Relaxed structures: Fm-3m TaN(100) on Fm-3m ScN(100)

1 cell of TaN(100) on 1 of ScN(100), with [01-1] along [011]; the film is strained by +2.6% and +2.6% in the plane and −0.8% along its normal. The learned potential PET-MAD placed the film on the substrate, for up to three pairs of terminations. DFT then relaxed up to 6 Å on each side of the interface, with the rest of the substrate held and the rest of the film rigid, and the same atoms of each slab alone.

The interface (16 N, 10 Sc and 6 Ta atoms), relaxed in r2SCAN+rVV10:
32
Lattice="3.1844 0 0 0 3.1844 0 0 0 48" pbc="T T F"
Sc 1.592 1.591 7.399
N 0 3.183 7.372
Sc 0.003 0 9.572
N 1.591 1.591 9.557
N 0 0 11.792
Sc 1.592 1.592 11.792
Sc 0 0 14.043
N 1.592 1.592 14.043
N 0 0 16.295
Sc 1.592 1.592 16.295
Sc 0 0 18.547
N 1.592 1.592 18.547
N 0 0 20.798
Sc 1.592 1.592 20.798
Sc 0.001 3.183 23.017
N 1.595 1.59 23.056
Sc 1.597 1.589 25.249
N 0 3.181 25.292
Sc 3.183 3.18 27.477
N 1.607 1.586 27.558
N 0.008 3.177 29.65
Ta 1.587 1.585 29.735
Ta 2.872 0.047 31.799
N 1.294 1.639 31.98
N 3.083 0.013 33.981
Ta 1.526 1.603 34.151
Ta 2.668 0.011 36.18
N 1.05 1.608 36.258
N 2.934 0.035 38.326
Ta 1.334 1.617 38.474
Ta 2.727 3.161 40.41
N 1.152 1.577 40.728

The strained slab of Fm-3m TaN(100) alone (6 N and 6 Ta atoms), relaxed in r2SCAN+rVV10:
12
Lattice="3.1844 0 0 0 3.1844 0 0 0 25.6" pbc="T T F"
N 0.066 3.155 7.127
Ta 1.674 1.553 7.486
Ta 3.068 0.014 9.415
N 1.457 1.608 9.595
N 0.026 3.17 11.604
Ta 1.653 1.577 11.832
Ta 2.781 3.174 13.834
N 1.163 1.587 13.913
N 3.047 0.014 15.981
Ta 1.447 1.596 16.128
Ta 2.84 3.139 18.065
N 1.265 1.555 18.383
